Relaxed point defects in OsCa15O16 (P4/mmm)

Each is one defect in a periodic cell, named by the atoms that it adds and removes. Nearby atoms may have rearranged, and its site needn't be the most stable one. Unless it was free, the lattice is the bulk crystal's, which may come from another functional.

O in place of one Os atom (Ca30O33Os, charge -2), loosely relaxed in r2SCAN:
64
Lattice="6.7151 6.7151 0 -6.7151 6.7151 0 0 0 9.5018" pbc="T T T"
O 4.976 4.978 0.002
Ca -3.416 6.665 -0.001
O 0.842 1.045 0.077
Ca -1.683 5.021 2.33
Ca 1.648 5.025 2.326
Ca 5.072 5.072 2.33
O -0.022 6.693 2.307
Ca -5.116 8.31 2.304
Ca 5.069 8.313 2.289
Ca -1.685 8.364 2.326
Ca 1.648 8.361 2.33
Ca 1.607 11.778 2.301
O -0.011 3.338 2.362
O 3.35 3.349 2.368
O -3.372 6.699 2.359
O 3.323 6.693 2.371
O -0.018 10.04 2.37
O 3.341 10.054 2.379
O -0.037 13.382 2.561
Ca -0.023 3.319 4.745
Ca 3.339 3.339 4.746
Ca -3.398 6.691 4.747
Ca -0.015 6.699 4.747
Ca 3.361 6.694 4.745
O -1.685 8.351 4.749
O 1.645 8.352 4.749
Ca 3.342 10.05 4.745
Ca -0.015 10.065 4.747
O 1.673 1.673 4.753
O -1.677 5.039 4.751
O 1.638 5.032 4.752
O 5.003 8.391 4.751
O -1.716 11.705 4.756
O 1.68 11.711 4.751
Ca -0.022 13.406 4.752
O -0.029 13.386 6.954
O -0.014 3.337 7.134
O -3.378 6.7 7.138
O 3.324 6.693 7.122
O -0.02 10.039 7.124
O -3.363 10.06 7.123
O 3.343 10.051 7.114
Ca 1.592 1.595 7.185
Ca -1.687 5.024 7.17
Ca 1.652 5.023 7.176
Ca 5.07 5.07 7.177
O -0.02 6.689 7.188
Ca 5.065 8.315 7.207
Ca -1.683 8.36 7.171
Ca 1.645 8.359 7.169
Ca 1.613 11.769 7.197
Ca -0.034 3.273 9.499
O -1.634 5.072 9.5
O 1.602 5.079 9.501
Os -0.017 6.698 9.499
Ca 3.38 6.715 9.498
O -1.629 8.323 9.499
O 1.587 8.309 9.499
O 4.84 8.485 9.498
O -4.704 8.662 9.475
Ca 0.006 10.105 9.498
Ca 3.329 10.052 9.499
Ca -3.25 10.158 9.496
O 1.775 11.594 9.497

O in place of one Os atom (Ca30O33Os, charge -4), loosely relaxed in r2SCAN:
64
Lattice="6.7151 6.7151 0 -6.7151 6.7151 0 0 0 9.5018" pbc="T T T"
Ca 0.013 3.392 0.012
O 1.662 5.102 0.006
Os 0.019 6.712 -0.001
Ca 3.466 6.713 0.004
O 1.663 8.32 0.007
O -4.965 8.459 0.003
Ca 0.014 10.026 0.012
O 1.746 11.682 0.002
O -1.755 2.211 0.208
O -1.752 11.221 0.189
Ca 1.623 1.639 2.303
Ca -1.621 1.654 2.288
Ca -1.673 5.028 2.309
Ca 1.688 5.057 2.34
O -0.002 6.713 2.319
Ca -1.673 8.398 2.311
Ca 1.688 8.368 2.342
Ca -1.619 11.774 2.279
Ca 1.623 11.788 2.301
O 3.319 3.328 2.414
O 0.035 3.403 2.415
O -3.344 6.714 2.374
O 3.367 6.713 2.392
O 0.034 10.023 2.412
O 3.315 10.1 2.42
O -6.696 6.713 2.473
O -1.679 1.694 4.73
O 1.654 5.05 4.737
Ca 6.704 6.712 4.688
O -4.996 8.432 4.706
O 1.652 8.374 4.738
O -1.679 11.73 4.723
O 1.722 11.706 4.705
Ca 0.005 3.329 4.768
Ca 3.371 3.371 4.763
O -1.66 5.055 4.751
Ca -3.389 6.713 4.754
Ca 0.002 6.712 4.755
Ca 3.398 6.71 4.763
O -1.658 8.37 4.752
Ca 0.004 10.098 4.767
Ca 3.369 10.053 4.763
O -6.441 6.705 6.768
O 3.201 6.711 7.004
O -3.362 3.364 7.127
O 0.032 3.385 7.132
O -3.304 6.711 7.123
O 0.033 10.036 7.132
O -3.365 10.056 7.125
Ca -1.66 5.029 7.184
Ca -5.066 5.073 7.173
Ca 1.684 5.06 7.169
O -0.017 6.712 7.189
Ca -5.069 8.344 7.176
Ca -1.663 8.397 7.184
Ca 1.681 8.361 7.169
Ca -1.566 1.567 7.323
Ca -1.555 11.866 7.335
O 5.348 6.724 8.681
Ca 3.276 3.324 9.494
O -1.614 5.197 9.495
Ca -3.45 6.712 9.494
O -1.615 8.227 9.497
Ca 3.275 10.102 9.496

Ca in place of one O atom (Ca31O31Os2, charge +2, atomic moments summing to 1.3 μB), loosely relaxed in r2SCAN:
64
Lattice="6.7151 6.7151 0 -6.7151 6.7151 0 0 0 9.5018" pbc="T T T"
O 1.727 1.821 0.007
Ca -0.055 3.337 0.011
O -1.571 5.048 0.004
O 1.528 5.04 0.015
Os -0.008 6.716 0.009
O -1.571 8.384 0.003
O 1.525 8.394 0.013
Ca -0.053 10.099 0.001
O 4.838 4.917 0.052
O 4.823 8.52 0.054
Ca 5.55 6.719 0.882
Ca -1.647 5.093 2.35
O -3.363 6.721 2.317
O 0.011 6.718 2.312
O 3.483 6.718 2.333
Ca -1.644 8.347 2.349
Ca 1.711 1.713 2.398
O -0.028 3.32 2.393
O 3.293 3.3 2.402
Ca -5 5.018 2.366
Ca 1.614 5.041 2.361
Ca 1.611 8.398 2.358
O -0.025 10.123 2.384
O 3.292 10.136 2.391
Ca -1.847 1.943 2.547
Ca -1.849 11.493 2.548
O -1.656 5.036 4.733
O 1.681 5.043 4.744
O -5.06 5.071 4.718
Ca -3.33 6.714 4.738
O -5.063 8.358 4.735
O -1.658 8.395 4.731
O 1.683 8.389 4.741
Ca -3.374 3.388 4.813
Ca 0.006 3.365 4.786
O 5.042 5.045 4.798
Ca 0.011 6.717 4.773
Ca 3.353 6.715 4.795
O 5.045 8.382 4.799
Ca -3.373 10.045 4.821
Ca 0.008 10.066 4.78
Ca 6.709 6.711 4.924
O -3.334 3.341 7.142
O 0.024 3.314 7.139
Ca -4.948 4.997 7.076
Ca -1.611 5.035 7.142
O -3.249 6.712 7.074
Ca -4.944 8.43 7.079
Ca -1.612 8.389 7.142
Ca 1.644 8.393 7.15
O 0.02 10.101 7.129
Ca 1.642 5.035 7.153
Ca 5.034 5.032 7.215
O 0.022 6.713 7.22
O 3.351 6.712 7.165
Ca 5.034 8.388 7.219
O -3.338 10.083 7.151
O -6.621 6.677 7.25
Os -5.75 6.764 9.153
Ca -3.047 6.714 9.448
O 1.701 11.636 9.441
Ca 3.321 3.354 9.499
Ca 3.003 6.72 9.453
Ca 3.305 10.094 9.492

Ca in place of one O atom (Ca31O31Os2, charge +4), loosely relaxed in r2SCAN:
64
Lattice="6.7151 6.7151 0 -6.7151 6.7151 0 0 0 9.5018" pbc="T T T"
Ca -0.056 3.355 0.007
O 4.864 4.918 0.048
O 1.528 5.029 0.012
O -4.965 5.072 0.018
O -1.549 5.053 0.004
Os -0.01 6.717 0.004
O -4.965 8.362 0.018
O -1.549 8.38 0.004
O 1.528 8.404 0.013
O 4.864 8.516 0.048
Ca -0.056 10.078 0.007
Ca 5.507 6.718 0.908
O -3.387 6.718 2.313
O 0.018 6.716 2.295
O 3.55 6.718 2.313
O -0.018 3.274 2.374
O 3.276 3.276 2.378
O -3.439 3.441 2.378
Ca -4.981 5.003 2.424
Ca 1.607 5.038 2.359
Ca -1.639 5.104 2.352
Ca -1.637 8.331 2.354
Ca -4.983 8.431 2.425
Ca 1.605 8.395 2.36
O -0.018 10.161 2.374
Ca -1.878 1.985 2.549
Ca -1.88 11.449 2.548
O -1.657 5.022 4.73
O 1.685 5.034 4.734
O -5.085 5.11 4.729
Ca -3.302 6.716 4.729
O -5.084 8.322 4.729
O -1.658 8.41 4.731
O 1.686 8.399 4.735
Ca -3.377 3.386 4.811
Ca 0.008 3.364 4.78
O 5.059 5.064 4.786
Ca 0.014 6.717 4.767
Ca 3.344 6.715 4.78
O 5.059 8.368 4.786
Ca -3.376 10.048 4.812
Ca 0.008 10.067 4.78
Ca 6.682 6.716 4.992
Ca -4.901 4.973 7.025
Ca -4.9 8.461 7.024
O 0.037 3.279 7.147
Ca -1.598 5.043 7.137
Ca 1.632 5.041 7.142
O -3.279 6.716 7.085
Ca -1.599 8.39 7.138
Ca 1.632 8.392 7.143
O 0.037 10.153 7.147
O -3.347 3.36 7.157
Ca 4.978 5.006 7.206
O 0.017 6.717 7.223
O 3.349 6.716 7.154
Ca 4.976 8.428 7.206
O -3.346 10.074 7.157
O -6.702 6.717 7.392
Os -5.78 6.716 9.067
Ca 2.98 6.716 9.429
Ca 3.318 3.347 9.494
Ca -3.014 6.716 9.454
Ca 3.318 10.087 9.494

Ca in place of one O atom (Ca31O31Os2, charge -2), loosely relaxed in r2SCAN:
64
Lattice="6.7151 6.7151 0 -6.7151 6.7151 0 0 0 9.5018" pbc="T T T"
Ca -0.035 3.224 0.017
O 4.771 4.912 0.014
O -1.523 5.017 0.018
O 1.517 5.042 0.015
Ca -2.978 6.717 0.017
Os 0.018 6.717 0.016
O -1.523 8.416 0.018
O 1.516 8.391 0.014
O 4.771 8.522 0.013
Ca -0.036 10.209 0.016
Ca 5.716 6.716 0.672
Ca -5.003 5.112 2.315
O 0.028 6.716 2.328
Ca -5.004 8.321 2.315
O -3.4 3.404 2.416
O -0.031 3.353 2.414
Ca 1.622 5.01 2.356
Ca -1.63 5.056 2.375
O 3.321 6.717 2.351
Ca -1.629 8.378 2.375
Ca 1.621 8.424 2.355
O -3.4 10.029 2.416
O -0.031 10.081 2.414
Ca -1.815 1.843 2.51
O -3.178 6.717 2.469
Ca -1.815 11.591 2.51
Ca 6.689 6.717 4.695
Ca 0.004 3.313 4.777
Ca -3.402 3.415 4.812
O -1.633 5.03 4.768
O 1.65 5.04 4.762
O 4.95 4.981 4.785
O -5.035 5.067 4.751
Ca -3.341 6.716 4.769
Ca -0.002 6.717 4.779
Ca 3.339 6.716 4.779
O -5.035 8.366 4.752
O -1.634 8.404 4.768
O 1.651 8.393 4.762
O 4.949 8.451 4.786
Ca -3.402 10.019 4.812
Ca 0.004 10.119 4.777
O 6.583 6.716 6.834
O -0.011 3.331 7.127
O -3.366 3.366 7.129
O 3.349 3.352 7.129
O -3.193 6.717 7.071
O -0.011 10.103 7.127
Ca -1.641 5.019 7.162
Ca 1.635 4.999 7.173
Ca -5.068 5.135 7.193
Ca 5.037 5.075 7.173
O 0.019 6.716 7.218
O 3.279 6.717 7.153
Ca -5.068 8.298 7.193
Ca -1.64 8.414 7.162
Ca 1.634 8.434 7.172
Ca 5.038 8.358 7.174
O 1.804 1.957 9.494
Ca 3.336 3.359 9.494
Os -5.489 6.717 9.49
Ca 3.024 6.717 9.485
Ca 3.336 10.073 9.493
O 1.804 11.476 9.493

Ca in place of one O atom (Ca31O31Os2, charge -4, atomic moments summing to 2 μB), loosely relaxed in r2SCAN:
64
Lattice="6.7151 6.7151 0 -6.7151 6.7151 0 0 0 9.5018" pbc="T T T"
Ca -3.303 3.337 0.025
Ca 3.304 3.377 0.025
Ca -3.358 6.717 0.002
Ca 3.354 6.717 0.005
Ca -1.689 5.088 2.321
Ca 1.671 5.093 2.346
Ca 5.053 5.055 2.294
O -0.002 6.787 2.279
Ca -5.019 8.344 2.331
Ca 5.035 8.331 2.342
Ca -1.666 8.377 2.313
Ca 1.666 8.384 2.294
Ca 1.66 11.767 2.318
O 0.007 13.363 2.273
Ca -0.005 3.36 2.36
O -3.356 6.711 2.375
O 3.354 6.711 2.376
O -3.291 10.076 2.391
O -0.003 10.073 2.371
O 3.293 10.078 2.393
Ca 0 0.036 4.695
Ca -3.328 3.354 4.736
Ca 3.322 3.354 4.735
Ca -0.002 6.675 4.698
O -1.662 8.387 4.745
O 1.661 8.386 4.743
Ca 0.001 10.074 4.741
O -1.666 11.755 4.742
O 1.664 11.758 4.744
Ca 0 3.363 4.77
O -1.724 5.086 4.816
O 1.72 5.09 4.813
Ca -3.363 6.722 4.755
Ca 3.362 6.719 4.755
O -5.002 8.347 4.823
O 5.002 8.347 4.81
O -0.001 3.355 7.127
O 3.362 3.361 7.114
O -3.361 6.712 7.131
O -0.005 6.722 7.117
O 3.358 6.711 7.135
O -0.002 10.069 7.115
O 3.354 10.068 7.113
O 0 13.422 7.116
Ca -1.659 5.054 7.198
Ca 1.646 5.065 7.166
Ca 5.058 5.057 7.199
Ca -5.055 8.371 7.202
Ca -1.658 8.363 7.175
Ca 1.659 8.368 7.203
Ca 5.063 8.365 7.16
Ca 1.652 11.776 7.175
Ca -0.005 3.359 9.447
Os -0.001 6.776 9.431
Os 0.007 13.367 9.428
O -1.842 4.938 9.466
O 4.88 4.883 9.495
O 1.632 5.132 9.463
O 5.085 8.293 9.456
O -1.65 8.373 9.487
O -4.878 8.494 9.472
O 1.837 8.552 9.499
Ca 0.001 10.071 9.497
O 1.651 11.771 9.49

Ca in place of one O atom (Ca31O31Os2, charge +1, atomic moments summing to 1.3 μB), loosely relaxed in r2SCAN:
64
Lattice="6.7151 6.7151 0 -6.7151 6.7151 0 0 0 9.5018" pbc="T T T"
Ca -0.059 3.334 0.005
O 1.526 5.045 0.015
O -1.575 5.051 0.007
Os -0.003 6.717 0.012
O -1.574 8.383 0.007
O 1.526 8.388 0.015
Ca -0.058 10.1 0.004
O 4.82 4.913 0.052
O 4.819 8.521 0.052
Ca 5.584 6.717 0.893
O 0.024 6.717 2.319
O 3.448 6.717 2.338
O -0.027 3.329 2.393
O -3.418 3.426 2.402
Ca -5.009 5.043 2.351
Ca 1.62 5.033 2.359
Ca -1.636 5.093 2.356
O -3.305 6.717 2.366
Ca -1.636 8.341 2.356
Ca -5.01 8.39 2.35
Ca 1.62 8.401 2.359
O -3.419 10.007 2.402
O -0.028 10.105 2.392
Ca -1.843 1.933 2.548
Ca -1.843 11.5 2.548
O -1.648 5.032 4.74
O 1.677 5.045 4.748
O -5.044 5.065 4.723
Ca -3.328 6.716 4.744
O -5.044 8.368 4.723
O -1.648 8.401 4.739
O 1.677 8.389 4.748
Ca -3.379 3.394 4.822
Ca 0.013 3.351 4.779
O 5.022 5.031 4.799
Ca 0.006 6.716 4.778
Ca 3.353 6.717 4.792
O 5.023 8.402 4.799
Ca -3.379 10.038 4.822
Ca 0.013 10.082 4.778
Ca 6.71 6.716 4.853
O 0.012 3.337 7.125
O -3.341 3.351 7.137
Ca -4.979 5.04 7.108
Ca -1.621 5.04 7.147
O -6.638 6.717 7.111
O -3.234 6.717 7.072
Ca -4.979 8.394 7.107
Ca -1.62 8.393 7.147
O -3.341 10.081 7.137
O 0.012 10.097 7.124
Ca -1.663 1.663 7.215
Ca 1.646 5.029 7.157
Ca 5.052 5.055 7.216
O 0.024 6.716 7.22
O 3.34 6.716 7.161
Ca 1.646 8.404 7.157
Os -5.721 6.717 9.278
O 1.704 1.873 9.459
Ca 3.314 3.35 9.486
Ca -3.054 6.717 9.468
Ca 3.009 6.716 9.458
Ca 3.314 10.084 9.486
O 1.704 11.561 9.459

Ca in place of one O atom (Ca31O31Os2, charge +3, atomic moments summing to 0.4 μB), loosely relaxed in r2SCAN:
64
Lattice="6.7151 6.7151 0 -6.7151 6.7151 0 0 0 9.5018" pbc="T T T"
Ca -0.06 3.362 0.012
O 1.538 5.025 0.016
O -1.572 5.056 0.006
Os -0.008 6.717 0.009
O -1.572 8.378 0.006
O 1.538 8.408 0.016
Ca -0.06 10.072 0.013
O 4.863 4.908 0.054
O 4.863 8.525 0.054
Ca 5.546 6.717 0.913
O -3.371 6.717 2.317
O 0.013 6.717 2.306
O 3.506 6.717 2.318
O -0.019 3.309 2.38
O 3.285 3.288 2.381
O -3.431 3.43 2.38
Ca -5.005 5.018 2.421
Ca 1.616 5.041 2.367
Ca -1.644 5.097 2.357
Ca -1.644 8.337 2.359
Ca -5.004 8.416 2.422
Ca 1.615 8.392 2.368
O -0.019 10.125 2.38
Ca -1.851 1.956 2.563
Ca -1.85 11.478 2.563
O -1.653 5.027 4.738
O 1.682 5.038 4.748
O -5.062 5.085 4.734
Ca -3.306 6.716 4.727
O -5.062 8.348 4.735
O -1.653 8.405 4.739
O 1.681 8.396 4.748
Ca -3.372 3.383 4.806
Ca 0.009 3.365 4.782
O 5.04 5.046 4.812
Ca 0.014 6.716 4.768
Ca 3.344 6.717 4.788
O 5.041 8.387 4.812
Ca -3.372 10.049 4.806
Ca 0.007 10.068 4.783
Ca 6.688 6.716 4.888
Ca -4.906 4.987 7.022
Ca -4.906 8.447 7.022
Ca -1.6 5.043 7.143
O -3.251 6.716 7.075
Ca -1.601 8.391 7.144
O 0.038 3.295 7.15
O -3.343 3.358 7.157
Ca 1.64 5.041 7.152
Ca 4.995 5.016 7.208
O 0.022 6.717 7.222
O 3.348 6.716 7.162
Ca 1.641 8.392 7.152
Ca 4.994 8.416 7.207
O -3.343 10.075 7.158
O 0.038 10.138 7.15
O -6.675 6.717 7.283
Os -5.81 6.717 9.02
Ca 3 6.717 9.445
Ca 3.312 3.342 9.5
O -4.998 5.057 9.5
Ca -3.055 6.717 9.456
O -4.999 8.377 9.501
Ca 3.312 10.092 9.5

Ca in place of one O atom (Ca31O31Os2, charge -1, atomic moments summing to 0.4 μB), relaxed in r2SCAN:
64
Lattice="6.7151 6.7151 0 -6.7151 6.7151 0 0 0 9.5018" pbc="T T T"
O 1.79 1.934 0.025
Ca -0.035 3.238 0.015
O -1.521 5.026 0.025
O 1.514 5.038 0.012
Ca -2.982 6.717 0.032
Os 0.017 6.717 0.02
O -1.521 8.407 0.025
O 1.514 8.396 0.011
Ca -0.035 10.196 0.015
O 1.79 11.499 0.025
Os -5.538 6.717 0.136
Ca 5.62 6.717 0.586
Ca -4.964 5.06 2.348
O 0.045 6.717 2.33
O 3.382 6.717 2.324
Ca -4.963 8.374 2.348
O -0.014 3.34 2.42
O -3.371 3.389 2.412
Ca 1.629 5.016 2.352
Ca -1.612 5.062 2.378
Ca -1.612 8.372 2.378
Ca 1.629 8.418 2.352
O -3.371 10.046 2.413
O -0.014 10.094 2.419
Ca -1.796 1.849 2.471
O -3.174 6.717 2.486
Ca -1.795 11.586 2.472
O 4.977 5.005 4.744
O -5.048 5.071 4.744
Ca 6.691 6.717 4.734
O -5.048 8.363 4.744
O 4.976 8.428 4.744
Ca 0.006 3.329 4.779
Ca -3.394 3.41 4.809
O -1.639 5.031 4.778
O 1.66 5.043 4.754
Ca -3.339 6.717 4.789
Ca 0 6.716 4.788
Ca 3.339 6.716 4.771
O -1.638 8.402 4.778
O 1.66 8.39 4.753
Ca -3.394 10.022 4.809
Ca 0.007 10.104 4.778
O 6.588 6.716 6.867
O -0.016 3.332 7.125
O 3.333 3.341 7.117
Ca 5.022 5.057 7.148
O -3.253 6.716 7.117
O 3.285 6.717 7.144
Ca 5.023 8.375 7.148
O -0.017 10.101 7.125
O 3.333 10.092 7.117
Ca -1.651 5.031 7.173
Ca 1.624 5.003 7.166
Ca -5.091 5.13 7.211
O 0.008 6.716 7.223
Ca -5.091 8.303 7.211
Ca -1.65 8.401 7.172
Ca 1.623 8.43 7.166
Ca 3.332 3.35 9.48
O 4.788 4.885 9.469
Ca 2.991 6.716 9.464
O 4.788 8.549 9.469
Ca 3.331 10.083 9.48

Ca in place of one O atom (Ca31O31Os2, charge -3, atomic moments summing to 1 μB), loosely relaxed in r2SCAN:
64
Lattice="6.7151 6.7151 0 -6.7151 6.7151 0 0 0 9.5018" pbc="T T T"
Ca -3.286 3.356 0.024
Ca 3.304 3.373 0.027
Ca -3.379 6.742 0.002
Ca 3.371 6.695 0.003
Ca -0.025 10.112 0
Ca -1.689 5.085 2.346
Ca 5.048 5.052 2.303
O -0.002 6.775 2.252
Ca -5.014 8.329 2.333
Ca 5.032 8.332 2.337
Ca -1.671 8.382 2.326
Ca 1.66 8.381 2.325
Ca 1.657 11.769 2.324
O 0.005 13.364 2.267
Ca 0.006 3.351 2.367
Ca 1.688 5.095 2.36
O -3.354 6.708 2.37
O 3.352 6.718 2.369
O -3.297 10.07 2.389
O -0.003 10.069 2.369
O 3.276 10.069 2.351
Ca 0.002 0.04 4.697
Ca -3.332 3.355 4.726
Ca 3.325 3.361 4.736
Ca -0.005 6.674 4.699
O -1.659 8.385 4.744
O 1.658 8.387 4.743
Ca -0.005 10.083 4.745
O -1.664 11.763 4.742
O 1.668 11.755 4.743
Ca -0.003 3.354 4.788
O -1.722 5.078 4.81
O 1.71 5.088 4.816
Ca -3.361 6.718 4.753
Ca 3.36 6.712 4.753
O -4.998 8.349 4.816
O 4.995 8.352 4.804
O -0.007 3.359 7.135
O 3.361 3.36 7.12
O -3.357 6.712 7.136
O 3.348 6.717 7.138
O -0.001 10.067 7.125
O -0.001 13.42 7.124
Ca 1.656 1.656 7.192
O -3.358 3.357 7.158
Ca -5.067 5.069 7.165
Ca -1.659 5.06 7.154
Ca 1.656 5.053 7.158
Ca 5.053 5.061 7.187
O -0.001 6.727 7.156
Ca -1.669 8.375 7.157
Ca 1.66 8.374 7.159
Ca 5.064 8.361 7.153
Ca 0.013 3.335 9.446
O 5.066 8.295 9.449
Os 0.023 13.347 9.433
O 4.868 4.889 9.493
O -5.019 5.025 9.489
O -1.635 5.137 9.458
O 1.606 5.145 9.474
Os 0.002 6.764 9.458
O -1.625 8.359 9.485
O 1.653 8.381 9.488
O -4.885 8.496 9.474

Ca in place of one O atom (Ca31O31Os2, charge -5, atomic moments summing to 1.5 μB), relaxed in r2SCAN:
64
Lattice="6.7151 6.7151 0 -6.7151 6.7151 0 0 0 9.5018" pbc="T T T"
Ca -3.281 3.342 0.033
Ca 3.281 3.373 0.034
O 1.858 8.566 0.005
Ca -1.738 5.125 2.319
Ca 1.709 5.13 2.344
O -0.002 6.81 2.263
Ca -4.991 8.309 2.321
Ca 4.997 8.295 2.342
Ca -1.658 8.385 2.321
Ca 1.668 8.389 2.303
Ca -1.663 11.755 2.293
Ca 1.665 11.762 2.322
O 0.006 13.339 2.266
Ca -0.05 3.351 2.35
O -3.356 6.722 2.377
O 3.358 6.711 2.373
O -3.244 10.066 2.388
O 0.006 10.073 2.367
O 3.265 10.078 2.396
Ca 0.003 0.058 4.689
Ca -3.322 3.357 4.731
Ca 3.308 3.359 4.718
Ca -0.001 6.655 4.688
O -1.661 8.388 4.746
O 1.658 8.389 4.745
Ca -0.002 10.073 4.74
O -1.661 11.759 4.745
O 1.66 11.757 4.745
Ca -0.002 3.355 4.829
O -1.74 5.09 4.844
O 1.739 5.106 4.848
Ca -3.355 6.712 4.764
Ca 3.357 6.717 4.76
O 4.978 8.336 4.839
O -4.974 8.325 4.856
O 0.004 3.359 7.134
O -3.355 6.715 7.136
O -0.005 6.724 7.107
O 3.36 6.715 7.138
O -3.352 10.076 7.113
O 0.002 10.071 7.115
O 3.353 10.067 7.117
O 0 13.422 7.112
Ca -5.056 5.064 7.175
Ca -1.665 5.059 7.19
Ca 1.656 5.068 7.162
Ca 5.054 5.057 7.204
Ca -5.051 8.366 7.199
Ca -1.659 8.369 7.171
Ca 1.662 8.37 7.205
Ca 5.059 8.365 7.16
Ca -0.01 3.355 9.406
O -1.848 4.959 9.449
O 1.63 5.159 9.442
Os -0.005 6.794 9.414
O 5.084 8.273 9.444
Os 0.011 13.35 9.421
O 4.854 4.859 9.496
Ca -3.36 6.716 9.495
Ca 3.359 6.711 9.496
O -1.658 8.382 9.487
O -4.868 8.477 9.455
Ca 0.002 10.075 9.494
O 1.662 11.763 9.493

Os in place of one O atom (Ca30O31Os3, charge +2), loosely relaxed in r2SCAN:
64
Lattice="6.7151 6.7151 0 -6.7151 6.7151 0 0 0 9.5018" pbc="T T T"
Os -0.001 0.001 -0.001
O 1.697 5.111 0.003
O 1.697 8.319 0.004
Os 5.845 6.718 1.942
O 3.221 3.223 2.277
O -3.495 3.494 2.276
Ca 1.673 5.053 2.331
Ca -1.659 5.181 2.312
O -3.408 6.716 2.339
O 0.066 6.716 2.284
Ca -1.66 8.251 2.314
Ca 1.672 8.379 2.332
Ca 1.604 1.666 2.365
O 0.029 3.505 2.359
O 3.802 6.717 2.395
O 0.028 9.928 2.36
Ca 1.604 11.766 2.365
Ca -1.773 2.24 2.547
Ca -1.773 11.194 2.547
O -1.674 5.052 4.713
O 1.723 5.069 4.721
Ca -3.374 6.715 4.734
Ca 0.026 6.716 4.75
O -1.675 8.379 4.715
O 1.723 8.363 4.722
O -1.674 1.74 4.767
O 1.642 1.663 4.753
Ca -3.405 3.421 4.815
Ca 0.036 3.417 4.779
Ca 3.413 6.716 4.775
Ca 6.709 6.715 4.826
Ca -3.405 10.011 4.816
Ca 0.034 10.014 4.78
O -1.675 11.691 4.768
O 1.641 11.767 4.753
Ca -1.668 1.714 7.109
Ca 1.666 1.674 7.11
O 0.028 3.389 7.126
Ca -1.648 5.078 7.145
O -3.368 6.715 7.124
O 3.402 6.715 7.124
Ca -1.648 8.353 7.147
O 0.027 10.042 7.127
Ca -1.667 11.718 7.11
Ca 1.665 11.757 7.11
O -3.375 3.388 7.163
Ca 1.68 5.083 7.16
O -6.711 6.716 7.211
O 0.014 6.716 7.197
Ca 1.68 8.348 7.162
O -3.375 10.044 7.165
O 1.484 1.5 9.448
O -1.605 1.718 9.398
O -1.604 11.714 9.399
O 1.482 11.933 9.448
Ca -3.354 3.372 9.456
Ca 0.008 3.432 9.484
O -1.646 5.101 9.487
Ca -3.355 6.716 9.481
Os 0.026 6.715 9.491
Ca 3.446 6.716 9.462
O -1.645 8.33 9.488
Ca 0.008 9.998 9.484
Ca -3.354 10.059 9.458

Os in place of one O atom (Ca30O31Os3, charge +4, atomic moments summing to 1.9 μB), loosely relaxed in r2SCAN:
64
Lattice="6.7151 6.7151 0 -6.7151 6.7151 0 0 0 9.5018" pbc="T T T"
O 1.656 5.173 0.014
O -1.574 11.83 0.005
O -1.248 1.453 0.051
Ca 3.386 6.741 0.052
Os -1.874 2.565 1.495
O 0.044 6.744 2.137
O 0.109 13.281 2.056
O 3.293 3.324 2.315
Ca -1.699 5.272 2.308
O -3.374 6.755 2.327
Ca -5.049 8.289 2.29
Ca -1.647 8.394 2.325
Ca -1.651 11.549 2.301
O -3.324 3.5 2.377
Ca -5.047 5.045 2.406
Ca 1.709 5.084 2.355
O 3.273 6.569 2.42
Ca 1.72 8.374 2.364
O 0.05 10.032 2.356
Ca 5.155 7.413 3.11
O 1.615 1.696 4.68
Ca 3.344 3.361 4.733
O 1.617 5.027 4.731
O -1.635 5.09 4.682
O 5.09 5.185 4.663
Ca -3.341 6.759 4.731
Ca -0.001 6.752 4.741
O -1.662 8.414 4.719
O 1.697 8.392 4.739
Ca 0.011 10.083 4.744
Ca -3.302 3.363 4.775
Ca -0.038 3.359 4.836
O -5.009 5.052 4.758
Ca 3.242 6.655 4.918
O -1.655 1.669 5.024
Ca -6.577 6.68 5.069
O -0.008 3.415 7.104
O 3.359 3.404 7.141
Ca -5.023 5.059 7.097
Ca -1.671 5.138 7.086
O -3.367 6.758 7.091
Ca -1.657 8.43 7.122
Ca 1.669 8.417 7.12
O 0.022 10.111 7.11
Ca -1.677 1.697 7.234
Ca 1.699 1.721 7.15
O -3.329 3.408 7.166
Ca 1.68 5.103 7.156
Ca 5.059 5.063 7.183
O 3.364 6.741 7.206
O -6.667 6.74 7.321
O 0.023 6.782 7.29
Ca 0.07 3.582 9.315
Ca 3.06 10.271 9.338
O -1.474 5.387 9.415
Ca -3.365 6.813 9.445
O 1.603 1.678 9.48
Ca 3.358 3.381 9.481
O -5.138 5.169 9.465
Os -6.587 6.658 9.462
Os 0.038 6.817 9.462
O -1.615 8.38 9.474
O 1.617 8.357 9.488
Ca -0.03 10.067 9.474
